Relaxed structures: Fm-3m LaSe(100) on Fm-3m Mg2Sn(111)

8 cells of LaSe(100) on 7 of Mg2Sn(111), with [01-1] along [1-21]; the film is strained by −3.1% and −4.1% in the plane and +0.8% along its normal. The learned potential PET-MAD placed the film on the substrate, for up to three pairs of terminations. DFT then relaxed up to 6 Å on each side of the interface, with the rest of the substrate held and the rest of the film rigid, and the same atoms of each slab alone.

The interface (32 La, 84 Mg, 32 Se and 42 Sn atoms), relaxed in r2SCAN+rVV10:
190
Lattice="0 8.2516 0 -16.6743 -4.1258 0 0 0 46.08" pbc="T T F"
Mg -14.29 -0.001 6.53
Mg -9.526 -0.001 6.53
Mg -4.762 -0.001 6.53
Mg -16.672 4.125 6.53
Mg -11.908 4.125 6.53
Mg -7.144 4.125 6.53
Mg -2.38 4.125 6.53
Sn -14.293 -2.752 7.18
Sn -11.911 1.374 7.18
Sn -7.146 1.374 7.18
Sn -2.382 1.374 7.18
Sn -9.528 5.5 7.18
Sn -4.764 5.5 7.18
Sn 0 5.5 7.18
Mg -16.671 -1.377 8.269
Mg -11.907 -1.377 8.269
Mg -7.143 -1.377 8.269
Mg -14.289 2.749 8.269
Mg -9.525 2.749 8.269
Mg -4.761 2.749 8.269
Mg -2.379 6.875 8.269
Mg -14.289 -2.752 10.153
Mg -16.671 1.374 10.153
Mg -11.907 1.374 10.153
Mg -7.143 1.374 10.153
Mg -2.379 1.374 10.153
Mg -9.525 5.5 10.153
Mg -4.761 5.5 10.153
Sn -11.91 -1.375 11.159
Sn -7.146 -1.375 11.159
Sn -14.292 2.751 11.159
Sn -9.528 2.75 11.159
Sn -4.764 2.751 11.159
Sn 0 2.75 11.159
Sn -2.382 6.876 11.159
Mg -14.292 0 12.131
Mg -9.528 0 12.131
Mg -4.764 0 12.131
Mg 0 0 12.131
Mg -11.91 4.126 12.131
Mg -7.146 4.126 12.131
Mg -2.382 4.126 12.131
Mg -11.91 -1.375 14.076
Mg -7.146 -1.375 14.076
Mg -14.292 2.751 14.076
Mg -9.528 2.75 14.076
Mg -4.764 2.751 14.076
Mg 0 2.75 14.076
Mg -2.382 6.876 14.076
Sn -14.292 0 15.049
Sn -9.528 0 15.049
Sn -4.764 0 15.049
Sn 0 0 15.049
Sn -11.91 4.126 15.049
Sn -7.146 4.126 15.049
Sn -2.382 4.126 15.049
Mg -14.292 -2.751 16.021
Mg -11.91 1.375 16.021
Mg -7.146 1.375 16.021
Mg -2.382 1.375 16.021
Mg -9.528 5.501 16.021
Mg -4.764 5.501 16.021
Mg 0 5.501 16.021
Mg -14.292 0 17.966
Mg -9.528 0 17.966
Mg -4.764 0 17.966
Mg 0 0 17.966
Mg -11.91 4.126 17.966
Mg -7.146 4.126 17.966
Mg -2.382 4.126 17.966
Sn -14.292 -2.751 18.938
Sn -11.91 1.375 18.938
Sn -7.146 1.375 18.938
Sn -2.382 1.375 18.938
Sn -9.528 5.501 18.938
Sn -4.764 5.501 18.938
Sn 0 5.501 18.938
Mg -11.91 -1.375 19.911
Mg -7.146 -1.375 19.911
Mg -14.292 2.751 19.911
Mg -9.528 2.75 19.911
Mg -4.764 2.751 19.911
Mg 0 2.75 19.911
Mg -2.382 6.876 19.911
Mg -14.292 -2.751 21.856
Mg -11.91 1.375 21.856
Mg -7.146 1.375 21.856
Mg -2.382 1.375 21.856
Mg -9.528 5.501 21.856
Mg -4.764 5.501 21.856
Mg 0 5.501 21.856
Sn -11.91 -1.375 22.828
Sn -7.146 -1.375 22.828
Sn -14.292 2.751 22.828
Sn -9.528 2.75 22.828
Sn -4.764 2.751 22.828
Sn 0 2.75 22.828
Sn -2.382 6.876 22.828
Mg -14.302 0.002 23.809
Mg -9.547 -0.004 23.824
Mg -11.891 4.122 23.825
Mg -7.136 4.128 23.809
Mg -2.382 4.13 23.79
Mg -4.773 -0.007 23.864
Mg -16.665 4.119 23.864
Mg -16.651 -1.349 25.712
Mg -11.908 -1.344 25.707
Mg -7.152 -1.323 25.731
Mg -14.287 2.802 25.733
Mg -9.53 2.782 25.707
Mg -4.786 2.777 25.712
Mg -2.382 6.934 25.726
Sn -14.341 0.041 26.748
Sn -7.094 4.167 26.748
Sn -2.38 4.201 26.699
Sn -9.62 0.038 26.78
Sn -11.817 4.164 26.781
Sn -16.632 -4.075 26.881
Sn -4.808 0.052 26.88
Mg -2.383 1.515 27.358
Mg -14.144 -2.654 27.529
Mg -7.294 1.473 27.536
Mg -12.029 1.45 27.555
Mg -4.72 5.547 27.55
Mg -0.038 5.546 27.551
Mg -9.405 5.574 27.554
La -2.374 -0.371 30.003
La -2.374 3.674 30.115
Se -12.79 -2.45 30.193
La -14.852 -0.423 30.209
La -6.503 -0.386 30.228
Se -12.796 1.662 30.176
Se -8.636 1.673 30.198
La -14.922 3.736 30.227
La -6.573 3.701 30.202
Se -8.628 5.791 30.174
Se -4.452 5.761 30.21
Se -0.299 5.761 30.21
La -10.677 -0.399 30.268
Se -4.465 1.683 30.283
Se -0.284 1.683 30.285
La -10.749 3.726 30.272
Se -2.376 -0.414 33.161
Se -2.375 3.729 33.242
La -12.805 -2.466 33.261
Se -14.887 -0.402 33.276
Se -10.709 -0.404 33.301
Se -6.545 -0.405 33.275
La -12.791 1.656 33.276
La -8.619 1.663 33.262
La -4.452 1.656 33.303
La -0.299 1.655 33.307
Se -14.88 3.72 33.274
Se -10.715 3.721 33.305
Se -6.536 3.726 33.271
La -8.633 5.78 33.274
La -4.463 5.788 33.314
La -0.287 5.786 33.314
Se -12.797 -2.461 36.309
Se -12.797 1.665 36.309
Se -8.628 1.665 36.309
Se -4.46 1.665 36.309
Se -0.291 1.665 36.309
Se -8.628 5.791 36.309
Se -4.46 5.791 36.309
Se -0.291 5.791 36.309
La -14.881 -0.399 36.362
La -10.713 -0.399 36.362
La -6.544 -0.399 36.362
La -2.376 -0.399 36.362
La -14.881 3.727 36.362
La -10.713 3.727 36.362
La -6.544 3.727 36.362
La -2.376 3.727 36.362
La -12.798 -2.457 39.232
La -12.798 1.669 39.232
La -8.63 1.669 39.232
La -4.461 1.669 39.232
La -0.293 1.669 39.232
La -8.63 5.795 39.232
La -4.461 5.795 39.232
La -0.293 5.795 39.232
Se -14.882 -0.393 39.579
Se -10.713 -0.393 39.579
Se -6.545 -0.393 39.579
Se -2.376 -0.393 39.579
Se -14.882 3.732 39.579
Se -10.713 3.732 39.579
Se -6.545 3.732 39.579
Se -2.376 3.732 39.579

The strained slab of Fm-3m LaSe(100) alone (32 La and 32 Se atoms), relaxed in r2SCAN+rVV10:
64
Lattice="0 8.2516 0 -16.6743 -4.1258 0 0 0 23.04" pbc="T T F"
Se -12.797 -2.454 6.731
Se -12.797 1.671 6.732
Se -8.628 1.671 6.732
Se -4.459 1.671 6.732
Se -0.291 1.671 6.732
Se -8.628 5.797 6.732
Se -4.46 5.797 6.732
Se -0.291 5.797 6.732
La -14.881 -0.392 7.108
La -10.712 -0.392 7.108
La -6.544 -0.392 7.108
La -2.375 -0.392 7.108
La -14.881 3.734 7.108
La -10.712 3.735 7.108
La -6.543 3.734 7.109
La -2.375 3.734 7.108
La -12.796 -2.457 9.911
La -12.796 1.669 9.91
La -8.627 1.669 9.91
La -4.459 1.669 9.91
La -0.29 1.669 9.91
La -8.627 5.795 9.91
La -4.459 5.795 9.91
La -0.29 5.795 9.91
Se -14.88 -0.395 10.057
Se -10.712 -0.394 10.058
Se -6.543 -0.394 10.057
Se -2.374 -0.394 10.057
Se -14.88 3.732 10.058
Se -10.712 3.732 10.057
Se -6.543 3.731 10.058
Se -2.374 3.732 10.057
Se -12.794 -2.459 13.013
Se -12.794 1.666 13.013
Se -8.626 1.666 13.013
Se -4.457 1.666 13.013
Se -0.288 1.666 13.013
Se -8.626 5.792 13.013
Se -4.457 5.792 13.013
Se -0.288 5.792 13.013
La -14.879 -0.397 13.066
La -10.71 -0.397 13.066
La -6.541 -0.397 13.066
La -2.373 -0.397 13.066
La -14.879 3.728 13.066
La -10.71 3.728 13.066
La -6.541 3.728 13.066
La -2.373 3.728 13.066
La -12.796 -2.455 15.936
La -12.796 1.67 15.936
La -8.627 1.67 15.936
La -4.458 1.671 15.936
La -0.29 1.67 15.936
La -8.627 5.796 15.936
La -4.458 5.796 15.936
La -0.29 5.796 15.936
Se -14.879 -0.392 16.283
Se -10.711 -0.392 16.283
Se -6.542 -0.392 16.283
Se -2.374 -0.392 16.283
Se -14.879 3.734 16.283
Se -10.711 3.734 16.283
Se -6.542 3.734 16.283
Se -2.374 3.734 16.283
